Relaxed structures from a DFT study of hexafluorobutadiene adsorbed on fluorinated β-Ga2O3(010), with 2.9 terminal F and 8.7 bridging F per nm²

They can include metastable forms and reference structures, such as a clean host or a free molecule. Learned potentials proposed many of the starting structures, and made any amorphous part.

A slab (C4F38Ga48O56), relaxed in r2SCAN+rVV10 with the first 48 atoms held:
146
Lattice="11.595 0 0 -2.9132 11.8541 0 0 0 31" pbc="T T F"
F 0.421 1.846 5.002
F 6.207 1.847 5.006
F 2.45 10.017 5.001
F 8.243 10.016 5
F 1.438 5.93 5.186
F 7.235 5.929 5.186
F 4.337 5.929 5.371
F 10.134 5.93 5.371
Ga 0.072 5.023 6.224
Ga 5.868 5.022 6.224
Ga 2.802 6.839 6.224
Ga 8.6 6.838 6.224
F 1.545 0.019 6.572
F 7.342 0.02 6.572
Ga 1.179 1.976 6.566
Ga 6.975 1.976 6.567
O 1.456 3.825 6.609
F 4.438 3.794 6.647
O 7.253 3.825 6.608
F 10.237 3.793 6.646
O 1.418 8.035 6.608
O 7.216 8.034 6.609
F -1.565 8.067 6.646
F 4.232 8.066 6.645
Ga 1.692 9.885 6.566
Ga 7.489 9.884 6.566
F 1.327 11.842 6.574
F 7.125 11.844 6.573
O 0.003 5.939 7.832
O 2.871 5.923 7.832
O 5.801 5.938 7.832
O 8.669 5.922 7.832
O 2.711 2.022 7.922
O 8.508 2.022 7.923
Ga 2.882 4.02 7.894
Ga 8.68 4.019 7.893
Ga -0.009 7.841 7.893
Ga 5.79 7.84 7.894
O 0.161 9.838 7.921
O 5.959 9.839 7.92
Ga 4.268 1.071 8.055
Ga 10.066 1.071 8.054
O 0.104 1.823 8.086
O 5.9 1.823 8.087
O 2.77 10.037 8.085
O 8.567 10.038 8.085
Ga -1.396 10.79 8.053
Ga 4.402 10.79 8.053
Ga 5.765 4.847 9.318
Ga -0.037 4.851 9.325
Ga 2.911 7.01 9.325
Ga 8.704 7.013 9.318
O 4.157 3.97 9.373
O 9.954 3.968 9.375
O -1.284 7.891 9.373
O 4.515 7.892 9.375
O 1.537 3.849 9.472
O 7.336 3.845 9.471
O 1.337 8.012 9.471
O 7.133 8.015 9.471
O 4.264 0.062 9.589
O 10.063 0.06 9.588
Ga 1.341 1.856 9.561
Ga 7.14 1.858 9.564
Ga 1.534 10.005 9.561
Ga 7.329 10.003 9.564
O -1.391 11.797 9.588
O 4.406 11.8 9.587
Ga 2.982 4.079 10.887
Ga 8.787 4.074 10.901
O 0.064 5.869 10.87
O 5.859 5.87 10.857
O 2.81 5.992 10.87
O 8.61 5.99 10.857
Ga -0.108 7.782 10.887
Ga 5.682 7.786 10.901
O 2.79 2.083 10.984
O 8.589 2.076 10.991
O 0.084 9.778 10.985
O 5.88 9.784 10.99
Ga 4.365 1.085 11.13
Ga 10.162 1.076 11.133
O 0.173 1.953 11.08
O 5.972 1.96 11.086
O 2.702 9.907 11.08
O 8.498 9.9 11.085
Ga -1.491 10.775 11.129
Ga 4.308 10.784 11.133
O 4.224 4.096 12.359
O 10.021 4.09 12.369
Ga 5.859 4.841 12.375
Ga 0.05 4.851 12.404
Ga 2.825 7.01 12.404
Ga 8.61 7.019 12.375
O -1.35 7.764 12.358
O 4.449 7.769 12.371
O 1.612 3.903 12.532
O 7.422 3.911 12.517
O 7.047 7.95 12.517
O 1.263 7.958 12.532
O 1.464 0.009 12.623
O 7.264 0.016 12.63
Ga 1.452 1.91 12.558
Ga 7.256 1.921 12.568
Ga 1.422 9.95 12.558
Ga 7.214 9.939 12.567
O 7.205 11.845 12.63
O 1.41 11.851 12.623
F -0.097 2.119 13.804
F 5.689 2.144 13.814
F 5.826 5.941 13.844
F 8.646 5.918 13.844
F 2.971 9.741 13.806
F 8.781 9.717 13.813
O 2.877 2.112 13.858
O 8.669 2.121 13.88
Ga 3.142 3.96 13.872
Ga 8.955 3.966 13.923
F 2.77 5.903 13.867
F 0.105 5.959 13.865
Ga -0.269 7.901 13.872
Ga 5.517 7.894 13.923
O -0.002 9.748 13.858
O 5.8 9.739 13.878
Ga 4.262 0.912 14.227
Ga 10.057 0.916 14.23
Ga -1.388 10.948 14.227
Ga 4.413 10.944 14.23
F 5.793 0.011 15.093
F 8.676 11.85 15.093
F 2.893 0.003 15.27
F 8.691 0.003 15.275
F 9.98 4.104 15.346
F 3.892 4.128 15.448
F 7.232 4.327 15.409
F 7.247 7.537 15.389
F -1.021 7.733 15.448
F 4.497 7.755 15.351
C 6.917 5.301 16.354
C 7.548 6.574 16.352
C 6.069 4.875 17.294
C 8.383 7.013 17.297
F 5.664 3.648 17.403
F 8.789 8.241 17.393
F 5.599 5.638 18.238
F 8.839 6.263 18.258

A slab (C4F38Ga48O56), relaxed in r2SCAN+rVV10 with the first 48 atoms held:
146
Lattice="11.595 0 0 -2.9132 11.8541 0 0 0 31" pbc="T T F"
F 0.421 1.846 5.002
F 6.207 1.847 5.006
F 2.45 10.017 5.001
F 8.243 10.016 5
F 1.438 5.93 5.186
F 7.235 5.929 5.186
F 4.337 5.929 5.371
F 10.134 5.93 5.371
Ga 0.072 5.023 6.224
Ga 5.868 5.022 6.224
Ga 2.802 6.839 6.224
Ga 8.6 6.838 6.224
F 1.545 0.019 6.572
F 7.342 0.02 6.572
Ga 1.179 1.976 6.566
Ga 6.975 1.976 6.567
O 1.456 3.825 6.609
F 4.438 3.794 6.647
O 7.253 3.825 6.608
F 10.237 3.793 6.646
O 1.418 8.035 6.608
O 7.216 8.034 6.609
F -1.565 8.067 6.646
F 4.232 8.066 6.645
Ga 1.692 9.885 6.566
Ga 7.489 9.884 6.566
F 1.327 11.842 6.574
F 7.125 11.844 6.573
O 0.003 5.939 7.832
O 2.871 5.923 7.832
O 5.801 5.938 7.832
O 8.669 5.922 7.832
O 2.711 2.022 7.922
O 8.508 2.022 7.923
Ga 2.882 4.02 7.894
Ga 8.68 4.019 7.893
Ga -0.009 7.841 7.893
Ga 5.79 7.84 7.894
O 0.161 9.838 7.921
O 5.959 9.839 7.92
Ga 4.268 1.071 8.055
Ga 10.066 1.071 8.054
O 0.104 1.823 8.086
O 5.9 1.823 8.087
O 2.77 10.037 8.085
O 8.567 10.038 8.085
Ga -1.396 10.79 8.053
Ga 4.402 10.79 8.053
Ga 5.765 4.845 9.316
Ga -0.036 4.853 9.325
Ga 2.906 7.015 9.319
Ga 8.707 7.007 9.328
O 4.159 3.966 9.371
O 9.955 3.971 9.376
O -1.283 7.888 9.38
O 4.514 7.892 9.374
O 7.338 3.845 9.471
O 1.537 3.852 9.468
O 1.335 8.015 9.467
O 7.133 8.011 9.472
O 4.26 0.06 9.583
O 10.064 0.057 9.586
Ga 1.341 1.859 9.559
Ga 7.145 1.851 9.562
Ga 1.533 10.003 9.558
Ga 7.33 10 9.564
O -1.396 11.801 9.587
O 4.409 11.792 9.598
Ga 2.982 4.081 10.885
Ga 8.786 4.072 10.897
O 0.07 5.874 10.865
O 5.862 5.867 10.856
O 2.816 5.994 10.861
O 8.612 5.989 10.872
Ga -0.112 7.787 10.902
Ga 5.685 7.781 10.89
O 2.784 2.089 10.979
O 8.592 2.076 10.986
O 0.077 9.781 10.978
O 5.879 9.773 10.995
Ga 4.36 1.092 11.116
Ga 10.161 1.075 11.129
O 5.977 1.948 11.079
O 0.166 1.963 11.075
O 2.702 9.906 11.075
O 8.498 9.895 11.084
Ga -1.495 10.781 11.128
Ga 4.308 10.785 11.157
O 4.226 4.093 12.354
O 10.031 4.117 12.373
Ga 5.864 4.832 12.372
Ga 0.062 4.879 12.406
Ga 2.819 7.016 12.388
Ga 8.634 6.994 12.412
O -1.328 7.736 12.398
O 4.459 7.748 12.38
O 1.612 3.914 12.528
O 7.428 3.899 12.516
O 7.071 7.94 12.536
O 1.259 7.957 12.503
Ga 1.413 9.961 12.542
O 1.449 0.018 12.619
O 4.305 0.008 12.603
Ga 1.437 1.919 12.552
Ga 7.247 1.896 12.57
Ga 7.216 9.942 12.567
O 7.209 11.845 12.624
O 4.349 11.849 12.672
F -0.115 2.141 13.808
O 2.853 2.115 13.85
F 5.672 2.185 13.771
F 2.818 5.902 13.848
F 8.776 9.723 13.812
O -0.001 9.765 13.84
F 2.971 9.759 13.771
O 8.67 2.109 13.855
Ga 3.145 3.959 13.87
Ga 8.95 3.954 13.885
F 0.114 5.948 13.9
F 5.908 5.902 13.851
F 8.584 5.905 13.89
Ga -0.229 7.91 13.92
Ga 5.571 7.873 13.878
O 5.807 9.728 13.871
Ga 4.24 0.934 14.201
Ga 10.054 0.91 14.227
Ga -1.392 10.951 14.222
Ga 4.415 10.915 14.299
F 11.587 0.006 15.086
F 5.716 0.087 15.056
F 1.808 7.901 15.205
F 2.875 0.005 15.274
F 8.708 0.009 15.284
F 3.826 4.105 15.475
F 9.7 4.087 15.459
F 4.907 7.611 15.475
F -1.068 7.798 15.456
F 3.961 9.989 16.252
C 2.299 8.21 16.455
C 2.712 9.543 16.721
F 1.929 5.993 17.027
C 2.354 7.184 17.306
C 2.04 10.434 17.451
F 2.48 11.616 17.762
F 0.862 10.198 17.952
F 2.827 7.28 18.516

A slab (C4F38Ga48O56), relaxed in r2SCAN+rVV10 with the first 48 atoms held:
146
Lattice="11.595 0 0 -2.9132 11.8541 0 0 0 31" pbc="T T F"
F 0.421 1.846 5.002
F 6.207 1.847 5.006
F 2.45 10.017 5.001
F 8.243 10.016 5
F 1.438 5.93 5.186
F 7.235 5.929 5.186
F 4.337 5.929 5.371
F 10.134 5.93 5.371
Ga 0.072 5.023 6.224
Ga 5.868 5.022 6.224
Ga 2.802 6.839 6.224
Ga 8.6 6.838 6.224
F 1.545 0.019 6.572
F 7.342 0.02 6.572
Ga 1.179 1.976 6.566
Ga 6.975 1.976 6.567
O 1.456 3.825 6.609
F 4.438 3.794 6.647
O 7.253 3.825 6.608
F 10.237 3.793 6.646
O 1.418 8.035 6.608
O 7.216 8.034 6.609
F -1.565 8.067 6.646
F 4.232 8.066 6.645
Ga 1.692 9.885 6.566
Ga 7.489 9.884 6.566
F 1.327 11.842 6.574
F 7.125 11.844 6.573
O 0.003 5.939 7.832
O 2.871 5.923 7.832
O 5.801 5.938 7.832
O 8.669 5.922 7.832
O 2.711 2.022 7.922
O 8.508 2.022 7.923
Ga 2.882 4.02 7.894
Ga 8.68 4.019 7.893
Ga -0.009 7.841 7.893
Ga 5.79 7.84 7.894
O 0.161 9.838 7.921
O 5.959 9.839 7.92
Ga 4.268 1.071 8.055
Ga 10.066 1.071 8.054
O 0.104 1.823 8.086
O 5.9 1.823 8.087
O 2.77 10.037 8.085
O 8.567 10.038 8.085
Ga -1.396 10.79 8.053
Ga 4.402 10.79 8.053
Ga 5.765 4.849 9.322
Ga -0.034 4.852 9.326
Ga 2.906 7.016 9.315
Ga 8.708 7.009 9.324
O 4.159 3.969 9.375
O 9.956 3.97 9.372
O -1.284 7.892 9.375
O 4.514 7.891 9.373
O 1.54 3.85 9.472
O 7.335 3.844 9.471
O 1.335 8.019 9.469
O 7.133 8.008 9.469
O 4.265 0.07 9.601
O 10.064 0.059 9.587
Ga 1.344 1.86 9.561
Ga 7.134 1.856 9.564
Ga 1.529 10.011 9.563
Ga 7.329 10.001 9.559
O -1.392 11.802 9.585
O 4.41 11.8 9.585
Ga 2.989 4.08 10.891
Ga 8.783 4.072 10.89
O 0.062 5.876 10.866
O 5.859 5.862 10.87
O 2.81 5.993 10.854
O 8.6 5.985 10.863
Ga -0.112 7.791 10.895
Ga 5.688 7.777 10.888
O 2.794 2.087 10.99
O 8.591 2.08 10.986
O 0.081 9.787 10.984
O 5.884 9.771 10.981
Ga 10.165 1.08 11.128
O 0.174 1.96 11.079
O 5.97 1.958 11.089
O 2.698 9.916 11.082
O 8.501 9.893 11.076
Ga -1.493 10.781 11.125
Ga 4.313 10.776 11.124
Ga 4.364 1.077 11.161
O 4.21 4.117 12.388
O 10.009 4.115 12.363
Ga 5.853 4.844 12.401
Ga 0.04 4.871 12.406
Ga 2.807 7.029 12.37
Ga 8.609 6.979 12.405
O -1.361 7.742 12.37
O 4.452 7.752 12.36
O 1.598 3.92 12.527
O 7.413 3.9 12.531
O 7.057 7.939 12.533
O 1.245 7.966 12.508
O 1.463 0.01 12.617
O 7.281 0.005 12.614
Ga 1.456 1.911 12.558
Ga 7.258 1.907 12.561
Ga 7.227 9.939 12.554
Ga 1.425 9.966 12.57
O 7.218 11.843 12.618
O 4.336 0.016 12.678
F -0.097 2.128 13.799
F 5.711 2.13 13.817
F 2.767 5.963 13.848
O 0 9.748 13.848
F 2.99 9.683 13.78
O 5.808 9.736 13.844
F 8.78 9.719 13.808
O 2.868 2.128 13.851
O 8.68 2.104 13.866
Ga 3.078 3.987 13.873
Ga 8.942 3.953 13.901
F 5.869 5.93 13.882
F 8.553 5.902 13.895
F 0.106 5.967 13.875
Ga -0.279 7.905 13.882
Ga 5.529 7.888 13.879
Ga 10.074 0.906 14.223
Ga -1.385 10.946 14.221
Ga 4.427 10.923 14.211
Ga 4.26 0.951 14.301
F 11.592 -0.001 15.088
F 2.976 11.794 15.083
F 9.964 4.147 15.31
F -0.049 11.845 15.27
F 5.811 11.836 15.266
F 3.642 4.241 15.508
F -1.038 7.775 15.451
F 4.828 7.757 15.474
F 7.09 3.746 15.659
F 4.505 1.778 16.255
C 6.742 2.76 16.553
F 8.991 2.192 16.862
C 5.375 2.647 16.937
C 7.722 2.032 17.093
F 7.498 1.071 17.946
C 4.772 3.346 17.896
F 3.516 3.25 18.195
F 5.402 4.202 18.646

A slab (C4F38Ga48O56), relaxed in r2SCAN+rVV10 with the first 48 atoms held:
146
Lattice="11.595 0 0 -2.9132 11.8541 0 0 0 31" pbc="T T F"
F 0.421 1.846 5.002
F 6.207 1.847 5.006
F 2.45 10.017 5.001
F 8.243 10.016 5
F 1.438 5.93 5.186
F 7.235 5.929 5.186
F 4.337 5.929 5.371
F 10.134 5.93 5.371
Ga 0.072 5.023 6.224
Ga 5.868 5.022 6.224
Ga 2.802 6.839 6.224
Ga 8.6 6.838 6.224
F 1.545 0.019 6.572
F 7.342 0.02 6.572
Ga 1.179 1.976 6.566
Ga 6.975 1.976 6.567
O 1.456 3.825 6.609
F 4.438 3.794 6.647
O 7.253 3.825 6.608
F 10.237 3.793 6.646
O 1.418 8.035 6.608
O 7.216 8.034 6.609
F -1.565 8.067 6.646
F 4.232 8.066 6.645
Ga 1.692 9.885 6.566
Ga 7.489 9.884 6.566
F 1.327 11.842 6.574
F 7.125 11.844 6.573
O 0.003 5.939 7.832
O 2.871 5.923 7.832
O 5.801 5.938 7.832
O 8.669 5.922 7.832
O 2.711 2.022 7.922
O 8.508 2.022 7.923
Ga 2.882 4.02 7.894
Ga 8.68 4.019 7.893
Ga -0.009 7.841 7.893
Ga 5.79 7.84 7.894
O 0.161 9.838 7.921
O 5.959 9.839 7.92
Ga 4.268 1.071 8.055
Ga 10.066 1.071 8.054
O 0.104 1.823 8.086
O 5.9 1.823 8.087
O 2.77 10.037 8.085
O 8.567 10.038 8.085
Ga -1.396 10.79 8.053
Ga 4.402 10.79 8.053
Ga 5.764 4.848 9.32
Ga -0.036 4.853 9.327
Ga 2.91 7.008 9.327
Ga 8.705 7.012 9.32
O 4.156 3.971 9.375
O 9.955 3.969 9.372
O -1.283 7.89 9.375
O 4.514 7.891 9.372
O 1.537 3.849 9.472
O 7.336 3.846 9.472
O 1.337 8.012 9.472
O 7.133 8.015 9.471
O 4.264 0.062 9.589
O 10.062 0.061 9.588
Ga 1.341 1.857 9.561
Ga 7.139 1.857 9.564
Ga 1.533 10.004 9.561
Ga 7.33 10.004 9.564
O -1.391 11.798 9.588
O 4.407 11.8 9.588
Ga 2.981 4.08 10.892
Ga 8.787 4.075 10.894
O 0.064 5.868 10.874
O 5.862 5.871 10.861
O 2.81 5.993 10.874
O 8.608 5.99 10.861
Ga -0.107 7.781 10.891
Ga 5.682 7.786 10.894
O 2.79 2.084 10.985
O 8.588 2.079 10.991
O 0.084 9.777 10.985
O 5.882 9.782 10.991
Ga 4.364 1.084 11.13
Ga 10.162 1.079 11.133
O 0.173 1.954 11.079
O 5.971 1.959 11.085
O 2.702 9.907 11.079
O 8.499 9.901 11.085
Ga -1.489 10.776 11.13
Ga 4.308 10.782 11.132
O 4.225 4.099 12.363
O 10.02 4.092 12.359
Ga 5.857 4.849 12.385
Ga 0.05 4.851 12.41
Ga 2.825 7.009 12.411
Ga 8.613 7.012 12.384
O -1.35 7.763 12.362
O 4.45 7.768 12.36
O 1.612 3.903 12.535
O 7.417 3.911 12.526
O 7.053 7.95 12.526
O 1.263 7.958 12.536
O 1.464 0.009 12.623
O 7.266 0.014 12.629
Ga 1.453 1.912 12.558
Ga 7.251 1.918 12.567
Ga 1.422 9.949 12.558
Ga 7.219 9.942 12.567
O 7.204 11.847 12.629
O 1.411 11.851 12.624
F -0.098 2.117 13.8
F 5.691 2.141 13.814
F 2.973 9.744 13.801
F 8.779 9.72 13.814
O 2.877 2.11 13.857
O 8.664 2.118 13.88
Ga 3.152 3.956 13.883
Ga 8.947 3.961 13.903
F 2.771 5.896 13.87
F 5.835 5.948 13.857
F 8.637 5.913 13.857
F 0.103 5.965 13.869
Ga -0.277 7.905 13.882
Ga 5.524 7.9 13.904
O 5.806 9.743 13.88
O -0.002 9.752 13.857
Ga 4.262 0.911 14.229
Ga 10.057 0.917 14.23
Ga -1.387 10.95 14.229
Ga 4.413 10.944 14.23
F 5.795 0.009 15.094
F 8.674 11.852 15.094
F 2.893 0.003 15.274
F 8.691 0.003 15.277
F 10.031 4.091 15.288
F 4.441 7.768 15.289
F 3.92 4.107 15.451
F 7.262 4.378 15.505
F 7.211 7.481 15.51
F -1.043 7.755 15.451
C 7.545 5.287 16.514
C 6.927 6.568 16.516
C 8.316 4.816 17.497
C 6.152 7.033 17.499
F 8.701 3.579 17.594
F 5.765 8.268 17.602
F 8.725 5.54 18.501
F 5.743 6.304 18.499
